Relaxed structures from a DFT study of Ni(CH2CHCH2)Cp adsorbed on Ni/Si-terminated NiSi(111) precovered with 13.0 Si per nm²

They can include metastable forms and reference structures, such as a clean host or a free molecule. Learned potentials proposed many of the starting structures, and made any amorphous part.

A slab (C8H10Ni43Si63), relaxed in rev-vdW-DF2 with the first 51 atoms held:
124
Lattice="12.2077 0 0 -3.6401 9.4845 0 0 0 30" pbc="T T F"
Si 10.925 0.632 6
Si 5.643 3.794 6
Si 0.36 6.955 6
Ni 10.224 2.833 6.214
Ni 4.942 5.995 6.214
Ni -0.341 9.156 6.214
Si 5.426 0.475 6.349
Si 0.144 3.637 6.349
Si 7.069 6.798 6.349
Si 1.746 1.488 6.425
Si 8.671 4.65 6.425
Si 3.389 7.811 6.425
Ni 3.874 2.291 6.56
Ni -1.409 5.453 6.56
Ni 5.516 8.614 6.56
Si 8.455 1.331 6.774
Si 3.172 4.492 6.774
Si -2.11 7.654 6.774
Ni 6.365 2.25 7.511
Ni 1.083 5.412 7.511
Ni 8.008 8.573 7.511
Ni -0.119 1.743 7.78
Ni 6.806 4.905 7.78
Ni 1.523 8.066 7.78
Si 9.998 2.662 8.517
Si 4.716 5.824 8.517
Si -0.567 8.985 8.517
Ni 2.372 1.702 8.731
Ni 9.297 4.863 8.731
Ni 4.015 8.025 8.731
Si 6.102 0.357 8.942
Si 4.499 2.505 8.866
Si 0.82 3.518 8.942
Si -0.783 5.667 8.866
Si 7.745 6.68 8.942
Si 6.142 8.828 8.866
Ni 8.229 1.16 9.077
Ni 2.947 4.321 9.077
Ni -2.336 7.483 9.077
Si 0.603 0.2 9.291
Si 7.528 3.361 9.291
Si 2.246 6.522 9.291
Ni 10.721 1.119 10.028
Ni 5.438 4.28 10.028
Ni 0.156 7.441 10.028
Ni 4.236 0.612 10.296
Ni -1.046 3.773 10.296
Ni 5.879 6.934 10.296
Si 2.147 1.531 11.033
Si 9.072 4.692 11.033
Si 3.789 7.854 11.033
Ni 6.692 0.579 11.277
Ni 1.407 3.741 11.273
Si 3.554 4.492 11.348
Ni 8.334 6.901 11.283
Si -1.729 7.666 11.348
Si 8.838 1.341 11.35
Si 5.189 2.386 11.483
Si -0.097 5.55 11.48
Si 6.828 8.711 11.481
Ni 0.38 0.008 11.658
Ni 7.308 3.168 11.656
Ni 2.024 6.335 11.664
Si -0.301 2.223 11.761
Si 6.628 5.381 11.764
Si 1.341 8.553 11.773
Ni 9.796 3.11 12.518
Ni 4.513 6.251 12.503
Ni -0.778 9.435 12.518
Ni 3.306 2.593 12.773
Ni -1.971 5.755 12.783
Ni 4.946 8.915 12.781
Si 6.566 0.215 13.669
Si 1.289 3.379 13.66
Si 8.224 6.538 13.68
Si 9.508 1.165 13.855
Si 4.216 4.32 13.883
Si -1.066 7.496 13.863
Ni -0.535 1.88 13.997
Ni 5.803 2.477 13.953
Si 8.087 3.397 14.046
Ni 6.387 5.038 14.005
Ni 0.518 5.643 13.954
Si 2.757 6.58 13.994
Ni 1.086 8.237 14.014
Ni 7.452 8.799 13.962
Si 1.162 0.245 14.051
Si 3.894 1.012 14.315
Si -1.372 4.154 14.315
Si 5.592 7.31 14.28
Si 6.441 1.461 15.94
Si 0.651 2.241 15.925
Si 1.141 4.592 15.932
Si 7.6 5.389 15.919
Si 10.933 0.687 16.048
Si 8.05 7.753 15.956
Si 2.216 8.614 15.99
Si 8.786 1.821 16.052
Si 5.681 3.822 16.07
Si 3.504 4.87 16.101
Si 0.347 6.997 16.054
Si 4.043 7.144 16.067
Si -1.808 8.132 16.06
Si 2.562 0.891 16.317
Si 9.518 4.057 16.325
H 5.854 9.225 18.785
H 5.463 6.555 18.94
C 4.698 7.325 19.022
C 4.906 8.722 18.96
H 7.106 0.958 19.183
C 3.635 9.368 19.182
C 3.303 7.104 19.325
C 2.631 8.364 19.328
H 2.83 6.131 19.441
H 1.566 8.529 19.474
Ni 4.058 8.252 20.869
H 8.78 0.845 22.205
C 8.065 0.036 22.366
H 4.23 6.129 22.516
C 3.916 7.174 22.538
H 5.965 7.97 22.609
C 4.896 8.201 22.602
H 7.084 0.343 22.74
H 2.909 7.353 22.926

A slab (C8H10Ni43Si63), relaxed in rev-vdW-DF2 with the first 51 atoms held:
124
Lattice="12.2077 0 0 -3.6401 9.4845 0 0 0 30" pbc="T T F"
Si 10.925 0.632 6
Si 5.643 3.794 6
Si 0.36 6.955 6
Ni 10.224 2.833 6.214
Ni 4.942 5.995 6.214
Ni -0.341 9.156 6.214
Si 5.426 0.475 6.349
Si 0.144 3.637 6.349
Si 7.069 6.798 6.349
Si 1.746 1.488 6.425
Si 8.671 4.65 6.425
Si 3.389 7.811 6.425
Ni 3.874 2.291 6.56
Ni -1.409 5.453 6.56
Ni 5.516 8.614 6.56
Si 8.455 1.331 6.774
Si 3.172 4.492 6.774
Si -2.11 7.654 6.774
Ni 6.365 2.25 7.511
Ni 1.083 5.412 7.511
Ni 8.008 8.573 7.511
Ni -0.119 1.743 7.78
Ni 6.806 4.905 7.78
Ni 1.523 8.066 7.78
Si 9.998 2.662 8.517
Si 4.716 5.824 8.517
Si -0.567 8.985 8.517
Ni 2.372 1.702 8.731
Ni 9.297 4.863 8.731
Ni 4.015 8.025 8.731
Si 6.102 0.357 8.942
Si 4.499 2.505 8.866
Si 0.82 3.518 8.942
Si -0.783 5.667 8.866
Si 7.745 6.68 8.942
Si 6.142 8.828 8.866
Ni 8.229 1.16 9.077
Ni 2.947 4.321 9.077
Ni -2.336 7.483 9.077
Si 0.603 0.2 9.291
Si 7.528 3.361 9.291
Si 2.246 6.522 9.291
Ni 10.721 1.119 10.028
Ni 5.438 4.28 10.028
Ni 0.156 7.441 10.028
Ni 4.236 0.612 10.296
Ni -1.046 3.773 10.296
Ni 5.879 6.934 10.296
Si 2.147 1.531 11.033
Si 9.072 4.692 11.033
Si 3.789 7.854 11.033
Ni 6.687 0.576 11.27
Ni 1.414 3.737 11.266
Ni 8.336 6.895 11.275
Si 8.838 1.345 11.351
Si 3.552 4.515 11.354
Si -1.72 7.664 11.353
Si 5.163 2.386 11.474
Si -0.09 5.546 11.48
Si 6.828 8.709 11.482
Ni 0.383 0.004 11.639
Ni 7.293 3.159 11.627
Ni 2.023 6.34 11.646
Si -0.318 2.224 11.803
Si 6.623 5.386 11.792
Si 1.33 8.551 11.777
Ni 9.785 3.122 12.534
Ni 4.51 6.279 12.519
Ni -0.785 9.439 12.524
Ni 3.295 2.614 12.784
Ni -1.972 5.775 12.772
Ni 4.941 8.927 12.778
Si 1.261 3.385 13.617
Si 6.556 0.234 13.662
Si 8.229 6.522 13.675
Si 9.517 1.165 13.863
Ni 5.725 2.481 13.924
Si 7.96 3.331 13.903
Si 4.216 4.36 13.878
Ni 0.511 5.7 13.908
Si -1.102 7.528 13.898
Ni 7.446 8.799 13.938
Si 1.089 0.346 13.983
Si 2.79 6.623 14.037
Ni 1.068 8.258 14.019
Ni -0.564 1.972 14.086
Ni 6.412 5.038 14.057
Si -1.379 4.211 14.331
Si 5.562 7.333 14.307
Si 3.836 1.033 14.357
Si 1.214 4.614 15.814
Si 6.369 1.462 15.917
Si 8.1 7.715 15.915
Si 2.264 8.591 15.941
Si 10.823 0.563 15.996
Si 8.71 1.804 16.026
Si 7.626 5.377 15.998
Si 0.397 6.972 16.048
Si 2.178 0.927 16.11
Si 5.653 3.856 16.072
Si 3.532 5.005 16.087
Si -1.774 8.079 16.136
Si 9.55 4 16.338
Si 4.194 7.262 16.268
Si 0.258 2.413 16.352
C 10.526 4.017 18.034
C -0.461 3.006 18.097
H -1.354 5.054 18.213
H 0.425 3.531 18.508
C 11.261 1.916 19.029
H 11.792 0.971 19.148
C 9.589 3.482 19.104
C 9.889 2.106 19.333
H 8.602 3.919 19.268
H 9.231 1.369 19.796
Ni 10.954 3.215 20.553
H 0.541 4.871 21.505
H 1.155 2.493 21.748
H -1.794 5.642 21.757
C -0.203 4.173 21.908
C 0.136 2.804 21.978
C -1.552 4.603 21.982
H -0.431 2.12 22.618
H 9.947 4.09 22.64

A slab (C8H10Ni43Si63), relaxed in rev-vdW-DF2 with the first 51 atoms held:
124
Lattice="12.2077 0 0 -3.6401 9.4845 0 0 0 30" pbc="T T F"
Si 10.925 0.632 6
Si 5.643 3.794 6
Si 0.36 6.955 6
Ni 10.224 2.833 6.214
Ni 4.942 5.995 6.214
Ni -0.341 9.156 6.214
Si 5.426 0.475 6.349
Si 0.144 3.637 6.349
Si 7.069 6.798 6.349
Si 1.746 1.488 6.425
Si 8.671 4.65 6.425
Si 3.389 7.811 6.425
Ni 3.874 2.291 6.56
Ni -1.409 5.453 6.56
Ni 5.516 8.614 6.56
Si 8.455 1.331 6.774
Si 3.172 4.492 6.774
Si -2.11 7.654 6.774
Ni 6.365 2.25 7.511
Ni 1.083 5.412 7.511
Ni 8.008 8.573 7.511
Ni -0.119 1.743 7.78
Ni 6.806 4.905 7.78
Ni 1.523 8.066 7.78
Si 9.998 2.662 8.517
Si 4.716 5.824 8.517
Si -0.567 8.985 8.517
Ni 2.372 1.702 8.731
Ni 9.297 4.863 8.731
Ni 4.015 8.025 8.731
Si 6.102 0.357 8.942
Si 4.499 2.505 8.866
Si 0.82 3.518 8.942
Si -0.783 5.667 8.866
Si 7.745 6.68 8.942
Si 6.142 8.828 8.866
Ni 8.229 1.16 9.077
Ni 2.947 4.321 9.077
Ni -2.336 7.483 9.077
Si 0.603 0.2 9.291
Si 7.528 3.361 9.291
Si 2.246 6.522 9.291
Ni 10.721 1.119 10.028
Ni 5.438 4.28 10.028
Ni 0.156 7.441 10.028
Ni 4.236 0.612 10.296
Ni -1.046 3.773 10.296
Ni 5.879 6.934 10.296
Si 2.147 1.531 11.033
Si 9.072 4.692 11.033
Si 3.789 7.854 11.033
Ni 6.69 0.579 11.279
Si 8.836 1.339 11.349
Ni 1.409 3.741 11.277
Ni 8.336 6.903 11.276
Si 3.555 4.501 11.35
Si -1.727 7.661 11.351
Si 5.187 2.388 11.484
Si -0.095 5.549 11.485
Si 6.832 8.71 11.483
Ni 0.384 0.01 11.658
Ni 7.306 3.171 11.661
Ni 2.024 6.331 11.659
Si -0.298 2.224 11.763
Si 6.627 5.386 11.761
Si 1.341 8.545 11.764
Ni 9.793 3.107 12.514
Ni 4.512 6.27 12.517
Ni -0.771 9.428 12.513
Ni 3.307 2.59 12.781
Ni -1.974 5.753 12.779
Ni 4.952 8.912 12.78
Si 6.576 0.214 13.669
Si 1.291 3.378 13.669
Si 8.216 6.541 13.661
Si 9.505 1.165 13.859
Si 4.224 4.326 13.859
Si -1.07 7.491 13.873
Ni -0.541 1.887 13.997
Ni 5.806 2.476 13.96
Ni 6.387 5.044 13.995
Ni 0.519 5.639 13.96
Si 2.804 6.564 14.048
Ni 1.102 8.204 14.001
Ni 7.449 8.801 13.954
Si 1.16 0.235 14.053
Si 8.087 3.4 14.054
Si 3.918 0.991 14.305
Si -1.369 4.155 14.307
Si 5.553 7.317 14.313
Si 6.416 1.43 15.943
Si 0.636 2.244 15.93
Si 1.14 4.6 15.943
Si 7.559 5.409 15.924
Si 8.067 7.76 15.936
Si 2.301 8.556 15.923
Si 10.929 0.677 16.049
Si 8.767 1.79 16.06
Si 5.644 3.841 16.055
Si 3.49 4.97 16.057
Si 0.372 7.004 16.056
Si -1.791 8.101 16.099
Si 2.534 0.873 16.26
Si 9.462 4.04 16.274
Si 4.216 7.212 16.314
H -1.476 5.979 19.127
H 8.052 5.61 19.188
C 8.558 6.573 19.214
C -2.225 6.766 19.166
C 7.916 7.856 19.204
H 6.844 8.039 19.188
C -1.983 8.158 19.238
H 0.237 0.427 19.332
H -1.01 8.644 19.272
C -3.262 8.833 19.294
Ni 9.068 7.595 20.943
H 8.693 5.388 22.444
C 8.51 6.463 22.486
C -2.889 8.728 22.563
H -2.065 9.444 22.58
H 7.479 6.755 22.713
C -2.626 7.348 22.781
H 8.332 9.142 22.797
H -1.61 6.98 22.951

A slab (C8H10Ni43Si63), relaxed in rev-vdW-DF2 with the first 51 atoms held:
124
Lattice="12.2077 0 0 -3.6401 9.4845 0 0 0 30" pbc="T T F"
Si 10.925 0.632 6
Si 5.643 3.794 6
Si 0.36 6.955 6
Ni 10.224 2.833 6.214
Ni 4.942 5.995 6.214
Ni -0.341 9.156 6.214
Si 5.426 0.475 6.349
Si 0.144 3.637 6.349
Si 7.069 6.798 6.349
Si 1.746 1.488 6.425
Si 8.671 4.65 6.425
Si 3.389 7.811 6.425
Ni 3.874 2.291 6.56
Ni -1.409 5.453 6.56
Ni 5.516 8.614 6.56
Si 8.455 1.331 6.774
Si 3.172 4.492 6.774
Si -2.11 7.654 6.774
Ni 6.365 2.25 7.511
Ni 1.083 5.412 7.511
Ni 8.008 8.573 7.511
Ni -0.119 1.743 7.78
Ni 6.806 4.905 7.78
Ni 1.523 8.066 7.78
Si 9.998 2.662 8.517
Si 4.716 5.824 8.517
Si -0.567 8.985 8.517
Ni 2.372 1.702 8.731
Ni 9.297 4.863 8.731
Ni 4.015 8.025 8.731
Si 6.102 0.357 8.942
Si 4.499 2.505 8.866
Si 0.82 3.518 8.942
Si -0.783 5.667 8.866
Si 7.745 6.68 8.942
Si 6.142 8.828 8.866
Ni 8.229 1.16 9.077
Ni 2.947 4.321 9.077
Ni -2.336 7.483 9.077
Si 0.603 0.2 9.291
Si 7.528 3.361 9.291
Si 2.246 6.522 9.291
Ni 10.721 1.119 10.028
Ni 5.438 4.28 10.028
Ni 0.156 7.441 10.028
Ni 4.236 0.612 10.296
Ni -1.046 3.773 10.296
Ni 5.879 6.934 10.296
Si 2.147 1.531 11.033
Si 9.072 4.692 11.033
Si 3.789 7.854 11.033
Ni 6.69 0.579 11.272
Si 8.836 1.331 11.348
Ni 1.409 3.739 11.283
Si 3.554 4.505 11.348
Ni 8.334 6.902 11.277
Si -1.728 7.664 11.35
Si 5.185 2.388 11.48
Si -0.097 5.55 11.482
Si 6.831 8.709 11.483
Ni 0.382 0.007 11.655
Ni 7.307 3.174 11.663
Ni 2.022 6.332 11.659
Si -0.297 2.219 11.764
Si 6.623 5.392 11.774
Si 1.341 8.546 11.761
Ni 9.795 3.09 12.504
Ni 4.504 6.274 12.519
Ni -0.77 9.434 12.517
Ni 3.311 2.594 12.783
Ni -1.98 5.753 12.781
Ni 4.947 8.917 12.773
Si 6.571 0.219 13.66
Si 1.299 3.377 13.68
Si 8.208 6.539 13.668
Si 9.498 1.159 13.884
Si 4.215 4.335 13.864
Si -1.057 7.489 13.854
Ni 7.444 8.801 13.95
Si 1.161 0.237 14.043
Ni -0.538 1.877 14.005
Ni 5.8 2.483 13.954
Si 8.037 3.422 13.992
Ni 6.367 5.078 14.016
Ni 0.526 5.638 13.963
Ni 1.107 8.205 13.997
Si 2.804 6.57 14.052
Si 3.909 0.994 14.316
Si -1.333 4.149 14.282
Si 5.536 7.337 14.315
Si 6.423 1.432 15.932
Si 0.676 2.227 15.919
Si 8.083 7.789 15.938
Si 2.292 8.567 15.925
Si 1.125 4.591 15.955
Si 7.498 5.459 15.994
Si 0.368 7.012 16.047
Si -1.78 8.146 16.049
Si 10.964 0.662 16.07
Si 8.785 1.708 16.101
Si 5.63 3.838 16.057
Si 9.32 3.982 16.066
Si 3.474 4.971 16.061
Si 2.595 0.897 16.329
Si 4.202 7.216 16.316
H -0.837 5.742 18.734
C -1.86 5.427 18.93
H 10.496 3.196 18.98
C 9.886 4.094 19.035
C 9.218 6.307 19.122
H 9.253 7.394 19.086
C 8.051 5.511 19.312
C 8.481 4.147 19.354
H 7.836 3.284 19.505
H 7.036 5.874 19.457
Ni 9.454 5.199 20.85
H -1.127 6.978 22.054
C -2.031 6.404 22.265
H 9.074 3.207 22.625
C 9.055 4.298 22.581
H -0.964 4.511 22.599
C 10.278 5.023 22.581
H 9.322 6.987 22.623
H 8.14 4.766 22.958

A slab (C8H10Ni43Si63), relaxed in rev-vdW-DF2 with the first 51 atoms held:
124
Lattice="12.2077 0 0 -3.6401 9.4845 0 0 0 30" pbc="T T F"
Si 10.925 0.632 6
Si 5.643 3.794 6
Si 0.36 6.955 6
Ni 10.224 2.833 6.214
Ni 4.942 5.995 6.214
Ni -0.341 9.156 6.214
Si 5.426 0.475 6.349
Si 0.144 3.637 6.349
Si 7.069 6.798 6.349
Si 1.746 1.488 6.425
Si 8.671 4.65 6.425
Si 3.389 7.811 6.425
Ni 3.874 2.291 6.56
Ni -1.409 5.453 6.56
Ni 5.516 8.614 6.56
Si 8.455 1.331 6.774
Si 3.172 4.492 6.774
Si -2.11 7.654 6.774
Ni 6.365 2.25 7.511
Ni 1.083 5.412 7.511
Ni 8.008 8.573 7.511
Ni -0.119 1.743 7.78
Ni 6.806 4.905 7.78
Ni 1.523 8.066 7.78
Si 9.998 2.662 8.517
Si 4.716 5.824 8.517
Si -0.567 8.985 8.517
Ni 2.372 1.702 8.731
Ni 9.297 4.863 8.731
Ni 4.015 8.025 8.731
Si 6.102 0.357 8.942
Si 4.499 2.505 8.866
Si 0.82 3.518 8.942
Si -0.783 5.667 8.866
Si 7.745 6.68 8.942
Si 6.142 8.828 8.866
Ni 8.229 1.16 9.077
Ni 2.947 4.321 9.077
Ni -2.336 7.483 9.077
Si 0.603 0.2 9.291
Si 7.528 3.361 9.291
Si 2.246 6.522 9.291
Ni 10.721 1.119 10.028
Ni 5.438 4.28 10.028
Ni 0.156 7.441 10.028
Ni 4.236 0.612 10.296
Ni -1.046 3.773 10.296
Ni 5.879 6.934 10.296
Si 2.147 1.531 11.033
Si 9.072 4.692 11.033
Si 3.789 7.854 11.033
Ni 6.692 0.579 11.276
Ni 1.407 3.741 11.273
Si 3.554 4.492 11.347
Ni 8.334 6.901 11.283
Si -1.729 7.666 11.348
Si 8.838 1.341 11.35
Si 5.188 2.386 11.483
Si -0.097 5.55 11.48
Si 6.829 8.711 11.482
Ni 0.38 0.008 11.659
Ni 7.308 3.168 11.655
Ni 2.024 6.335 11.663
Si -0.302 2.223 11.762
Si 6.628 5.381 11.764
Si 1.341 8.553 11.772
Ni 9.795 3.11 12.518
Ni 4.513 6.252 12.503
Ni -0.778 9.435 12.518
Ni 3.305 2.594 12.773
Ni -1.971 5.755 12.784
Ni 4.946 8.914 12.781
Si 6.566 0.216 13.667
Si 1.288 3.379 13.66
Si 8.224 6.538 13.68
Si 9.508 1.165 13.856
Si 4.215 4.321 13.882
Si -1.067 7.496 13.863
Ni -0.536 1.88 13.998
Ni 5.802 2.478 13.951
Si 8.086 3.398 14.045
Ni 6.387 5.038 14.005
Ni 0.518 5.643 13.955
Si 2.756 6.582 13.992
Ni 1.085 8.238 14.014
Ni 7.452 8.799 13.963
Si 1.162 0.245 14.052
Si 3.894 1.012 14.315
Si -1.373 4.154 14.315
Si 5.592 7.31 14.281
Si 6.439 1.462 15.938
Si 0.65 2.241 15.926
Si 1.14 4.591 15.932
Si 7.599 5.389 15.921
Si 10.932 0.686 16.049
Si 8.05 7.753 15.956
Si 2.217 8.616 15.99
Si 8.784 1.818 16.054
Si 5.681 3.822 16.069
Si 3.503 4.867 16.101
Si 0.348 6.997 16.055
Si 4.04 7.142 16.067
Si -1.808 8.13 16.06
Si 2.56 0.891 16.316
Si 9.517 4.056 16.326
H 6.002 8.998 18.851
H 5.256 6.402 18.974
C 4.597 7.266 19.036
C 4.991 8.624 18.996
H 7.429 1.041 19.165
C 3.81 9.438 19.169
C 3.182 7.235 19.304
C 2.681 8.578 19.289
H 2.577 6.336 19.402
H 1.644 8.882 19.407
Ni 4.035 8.282 20.87
H 9.21 0.557 22.216
C 4.667 9.445 22.362
H 3.608 6.219 22.55
C 3.572 7.31 22.547
C 4.779 8.055 22.632
H 7.427 0.517 22.7
H 5.753 7.56 22.68
H 2.632 7.749 22.895

A slab (Ni42Si63), relaxed in rev-vdW-DF2 with the first 51 atoms held:
105
Lattice="12.2077 0 0 -3.6401 9.4845 0 0 0 30" pbc="T T F"
Si 10.925 0.632 6
Si 5.643 3.794 6
Si 0.36 6.955 6
Ni 10.224 2.833 6.214
Ni 4.942 5.995 6.214
Ni -0.341 9.156 6.214
Si 5.426 0.475 6.349
Si 0.144 3.637 6.349
Si 7.069 6.798 6.349
Si 1.746 1.488 6.425
Si 8.671 4.65 6.425
Si 3.389 7.811 6.425
Ni 3.874 2.291 6.56
Ni -1.409 5.453 6.56
Ni 5.516 8.614 6.56
Si 8.455 1.331 6.774
Si 3.172 4.492 6.774
Si -2.11 7.654 6.774
Ni 6.365 2.25 7.511
Ni 1.083 5.412 7.511
Ni 8.008 8.573 7.511
Ni -0.119 1.743 7.78
Ni 6.806 4.905 7.78
Ni 1.523 8.066 7.78
Si 9.998 2.662 8.517
Si 4.716 5.824 8.517
Si -0.567 8.985 8.517
Ni 2.372 1.702 8.731
Ni 9.297 4.863 8.731
Ni 4.015 8.025 8.731
Si 6.102 0.357 8.942
Si 4.499 2.505 8.866
Si 0.82 3.518 8.942
Si -0.783 5.667 8.866
Si 7.745 6.68 8.942
Si 6.142 8.828 8.866
Ni 8.229 1.16 9.077
Ni 2.947 4.321 9.077
Ni -2.336 7.483 9.077
Si 0.603 0.2 9.291
Si 7.528 3.361 9.291
Si 2.246 6.522 9.291
Ni 10.721 1.119 10.028
Ni 5.438 4.28 10.028
Ni 0.156 7.441 10.028
Ni 4.236 0.612 10.296
Ni -1.046 3.773 10.296
Ni 5.879 6.934 10.296
Si 2.147 1.531 11.033
Si 9.072 4.692 11.033
Si 3.789 7.854 11.033
Ni 6.691 0.58 11.279
Si 8.837 1.337 11.349
Ni 1.41 3.741 11.278
Si 3.555 4.5 11.349
Ni 8.335 6.902 11.277
Si -1.728 7.661 11.348
Si 5.19 2.388 11.483
Si -0.093 5.549 11.483
Si 6.832 8.711 11.484
Ni 0.383 0.011 11.665
Ni 7.309 3.171 11.661
Ni 2.026 6.332 11.659
Si -0.298 2.224 11.762
Si 6.627 5.385 11.762
Si 1.344 8.546 11.762
Ni 9.794 3.104 12.512
Ni 4.512 6.267 12.514
Ni -0.77 9.426 12.513
Ni 3.31 2.589 12.779
Ni -1.972 5.75 12.778
Ni 4.952 8.911 12.78
Si 6.576 0.213 13.668
Si 1.294 3.375 13.669
Si 8.22 6.534 13.667
Si 9.506 1.163 13.861
Si 4.223 4.324 13.863
Si -1.06 7.485 13.861
Ni -0.539 1.883 13.995
Ni 5.81 2.475 13.959
Ni 6.387 5.044 13.997
Ni 0.527 5.637 13.96
Ni 1.104 8.206 13.998
Ni 7.454 8.798 13.959
Si 1.165 0.24 14.054
Si 8.091 3.405 14.052
Si 2.81 6.567 14.054
Si 3.92 0.99 14.303
Si -1.363 4.152 14.303
Si 5.562 7.314 14.305
Si 6.431 1.43 15.937
Si 0.638 2.239 15.93
Si 1.146 4.592 15.94
Si 7.564 5.4 15.931
Si 8.07 7.753 15.94
Si 2.277 8.564 15.934
Si 10.94 0.666 16.058
Si 8.782 1.775 16.068
Si 5.657 3.829 16.057
Si 3.497 4.936 16.07
Si 0.372 6.989 16.058
Si -1.786 8.096 16.069
Si 2.532 0.865 16.258
Si 9.462 4.029 16.261
Si 4.175 7.19 16.261
